Relaxed structures: I4/mcm CuAl2(110) on P3121 AlPO4(0001)

2 cells of CuAl2(110) on 2 of AlPO4(0001), with [001] along [2-1-10]; the film is strained by +2.1% and +0.0% in the plane and −0.7% along its normal. The learned potential PET-MAD placed the film on the substrate, for up to three pairs of terminations. DFT then relaxed up to 6 Å on each side of the interface, with the rest of the substrate held and the rest of the film rigid, and the same atoms of each slab alone.

The interface (36 Al, 12 Cu, 48 O and 12 P atoms), relaxed in r2SCAN+rVV10:
108
Lattice="-2.446 4.2365 0 -7.3379 -4.2365 0 0 0 48" pbc="T T F"
O -7.253 0.199 7.209
O -1.966 0.262 7.467
P -7.622 -0.267 8.533
O -8.403 -1.627 8.592
O -3.708 -1.406 8.562
P -2.92 -0.179 8.622
Al -0.705 0.899 8.551
O -6.313 -3.398 9.161
O -3.616 1.078 9.168
O -6.567 -0.412 9.656
O -1.594 -0.312 9.7
Al -6.031 -1.939 10.343
Al -3.649 2.307 10.387
O -4.549 -1.753 11.176
O -2.12 2.515 11.184
O -7.143 -2.449 11.616
O -4.676 1.803 11.688
P -6.07 1.966 12.268
P -1.183 1.973 12.256
O -6.548 0.618 12.79
O -1.656 0.618 12.79
O -8.492 -1.275 13.424
O -3.6 -1.275 13.424
Al -7.527 0 14.093
Al -2.635 0 14.093
O -6.046 -2.962 14.762
O -3.6 1.275 14.762
O -6.548 -0.618 15.395
O -1.656 -0.618 15.395
P -6.019 -1.952 15.907
P -3.573 2.284 15.907
O -4.599 -1.743 16.418
O -2.153 2.494 16.418
O -6.88 -2.48 17.052
O -4.434 1.756 17.052
Al -6.021 1.955 17.721
Al -1.129 1.955 17.721
O -6.642 0.482 18.39
O -1.75 0.481 18.39
O -8.421 -1.125 19.023
O -3.529 -1.125 19.023
P -7.529 0 19.535
P -2.638 0 19.535
O -5.975 -3.111 20.046
O -3.529 1.125 20.046
O -6.642 -0.482 20.679
O -1.75 -0.481 20.679
Al -6.021 -1.955 21.348
Al -3.575 2.282 21.348
O -4.434 -1.756 22.017
O -1.988 2.48 22.017
O -7.045 -2.494 22.651
O -4.599 1.743 22.651
P -6.026 1.933 23.163
P -1.134 1.923 23.159
O -1.655 0.569 23.638
O -6.57 0.592 23.663
O -8.517 -1.327 24.327
O -3.616 -1.313 24.325
Al -7.585 -0.007 24.953
Al -2.627 -0.035 24.959
O -6.233 -3.015 25.545
O -3.651 1.239 25.538
O -1.667 -0.662 26.278
O -6.595 -0.628 26.286
P -6.175 -2.047 26.735
P -3.663 2.186 26.742
O -4.729 -2.003 27.232
O -2.266 2.288 27.341
O -4.632 1.624 27.784
O -7.074 -2.526 27.86
Al -6.252 1.296 28.417
Al -1.263 1.806 28.731
Al -4.775 2.49 30.367
Cu -4.793 -1.767 30.604
Cu -6.082 0.333 30.578
Cu -1.187 0.344 30.681
Cu -2.382 2.457 30.745
Al -8.488 0.3 31.245
Al -3.658 0.334 31.419
Al -6.128 -1.131 32.638
Al -6.075 1.694 32.744
Al -1.162 1.727 32.784
Al -3.701 3.101 32.797
Al -8.596 0.261 34.075
Al -3.722 0.275 34.105
Cu -4.938 -1.862 34.813
Cu -6.163 0.259 34.832
Cu -1.26 0.271 34.851
Cu -2.478 2.391 34.871
Al -7.382 -1.851 35.612
Al -4.936 2.385 35.612
Al -4.885 -0.405 36.941
Al -7.427 0.949 36.94
Al -2.535 0.949 36.94
Al -2.439 3.831 36.941
Al -7.386 -1.848 38.33
Al -4.94 2.388 38.33
Cu -4.941 -1.849 39.029
Cu -6.161 0.269 39.026
Cu -1.27 0.269 39.026
Cu -2.495 2.388 39.029
Al -8.607 0.269 39.819
Al -3.715 0.269 39.819
Al -6.2 -1.16 41.139
Al -6.137 1.7 41.141
Al -1.245 1.7 41.141
Al -3.754 3.076 41.139

The slab of P3121 AlPO4(0001) alone (12 Al, 48 O and 12 P atoms), relaxed in r2SCAN+rVV10:
72
Lattice="-2.446 4.2365 0 -7.3379 -4.2365 0 0 0 34.56" pbc="T T F"
O -7.253 0.199 6.767
O -1.966 0.262 7.025
O -8.403 -1.627 8.149
O -3.708 -1.406 8.119
P -7.622 -0.267 8.09
Al -0.705 0.899 8.109
P -2.92 -0.179 8.18
O -6.313 -3.398 8.718
O -3.616 1.078 8.726
O -6.567 -0.412 9.214
O -1.594 -0.312 9.258
Al -6.031 -1.939 9.9
Al -3.649 2.307 9.945
O -4.549 -1.753 10.733
O -2.12 2.515 10.742
O -7.143 -2.449 11.174
O -4.676 1.803 11.246
P -6.07 1.966 11.826
P -1.183 1.973 11.813
O -6.548 0.618 12.348
O -1.656 0.618 12.348
O -8.492 -1.275 12.982
O -3.6 -1.275 12.982
Al -7.527 0 13.651
Al -2.635 0 13.651
O -6.046 -2.962 14.32
O -3.6 1.275 14.32
O -6.548 -0.618 14.953
O -1.656 -0.618 14.953
P -6.019 -1.952 15.464
P -3.573 2.284 15.464
O -4.599 -1.743 15.976
O -2.153 2.494 15.976
O -6.88 -2.48 16.609
O -4.434 1.756 16.609
Al -6.021 1.955 17.278
Al -1.129 1.955 17.278
O -6.642 0.482 17.947
O -1.75 0.481 17.947
O -8.421 -1.125 18.581
O -3.529 -1.125 18.581
P -7.529 0 19.092
P -2.638 0 19.092
O -5.975 -3.111 19.604
O -3.529 1.125 19.604
O -6.642 -0.482 20.237
O -1.75 -0.481 20.237
Al -6.021 -1.955 20.906
Al -3.575 2.282 20.906
O -4.434 -1.756 21.575
O -1.988 2.48 21.575
O -7.045 -2.494 22.209
O -4.599 1.743 22.209
P -8.45 -2.228 22.732
P -6.007 2.017 22.744
O -1.662 0.723 23.324
O -6.534 0.736 23.394
O -8.435 -1.158 23.813
O -3.558 -1.13 23.809
Al -2.624 0.09 24.616
Al -7.541 0.029 24.656
O -6.152 -2.977 25.334
O -3.843 1.228 25.292
O -1.589 -0.562 25.839
O -6.145 -0.46 25.849
O -4.18 -2.002 26.396
Al -5.33 1.063 26.446
P -3.296 2.44 26.379
O -1.839 2.504 26.429
P -5.749 -2.004 26.468
O -4.153 1.828 27.53
O -6.322 -2.106 27.793

The strained slab of I4/mcm CuAl2(110) alone (24 Al and 12 Cu atoms), relaxed in r2SCAN+rVV10:
36
Lattice="-2.446 4.2365 0 -7.3379 -4.2365 0 0 0 24" pbc="T T F"
Al -7.508 -2.119 6.494
Al -5.062 2.118 6.494
Cu -5.062 -2.119 6.938
Cu -6.285 0 6.938
Cu -1.393 0 6.937
Cu -2.616 2.118 6.938
Al -8.731 0 7.608
Al -3.839 0 7.609
Al -6.325 -1.436 9.028
Al -6.244 1.435 9.028
Al -1.352 1.435 9.028
Al -3.879 2.801 9.028
Al -8.73 -0.001 10.36
Al -3.838 -0.001 10.36
Cu -5.061 -2.119 11.124
Cu -6.285 -0.001 11.124
Cu -1.393 -0.001 11.124
Cu -2.615 2.118 11.124
Al -7.507 -2.121 11.883
Al -5.061 2.116 11.883
Al -5.011 -0.675 13.212
Al -7.552 0.679 13.211
Al -2.66 0.679 13.211
Al -2.565 3.562 13.212
Al -7.511 -2.118 14.601
Al -5.066 2.119 14.601
Cu -5.067 -2.118 15.3
Cu -6.287 0 15.297
Cu -1.395 0 15.297
Cu -2.621 2.118 15.3
Al -8.733 -0.001 16.09
Al -3.841 -0.001 16.09
Al -6.325 -1.43 17.41
Al -6.262 1.431 17.412
Al -1.371 1.431 17.412
Al -3.879 2.807 17.41

The strained slab of I4/mcm CuAl2(110) alone (24 Al and 12 Cu atoms), relaxed in r2SCAN+rVV10:
36
Lattice="-2.446 4.2365 0 -7.3379 -4.2365 0 0 0 24" pbc="T T F"
Al -6.648 -1.302 6.572
Al -9.16 0.07 6.573
Al -4.269 0.072 6.572
Al -4.201 2.933 6.572
Al -6.679 1.503 7.857
Al -1.788 1.503 7.852
Cu -6.679 -2.733 8.681
Cu -7.903 -0.616 8.683
Cu -3.011 -0.615 8.681
Cu -4.233 1.503 8.683
Al -5.457 -0.615 9.34
Al -3.011 3.622 9.339
Al -7.959 -2.061 10.773
Al -7.843 0.83 10.772
Al -2.95 0.83 10.772
Al -5.513 2.176 10.773
Al -5.452 -0.616 12.113
Al -3.006 3.62 12.113
Cu -6.676 -2.735 12.86
Cu -7.9 -0.617 12.861
Cu -3.008 -0.617 12.861
Cu -4.23 1.502 12.86
Al -6.675 1.502 13.593
Al -1.783 1.502 13.593
Al -6.655 -1.31 14.928
Al -9.147 0.073 14.928
Al -4.255 0.073 14.928
Al -4.209 2.927 14.928
Al -6.677 1.502 16.338
Al -1.785 1.502 16.338
Cu -6.677 -2.735 17.024
Cu -7.9 -0.618 17.024
Cu -3.008 -0.618 17.024
Cu -4.231 1.501 17.024
Al -5.454 -0.615 17.414
Al -3.008 3.622 17.414
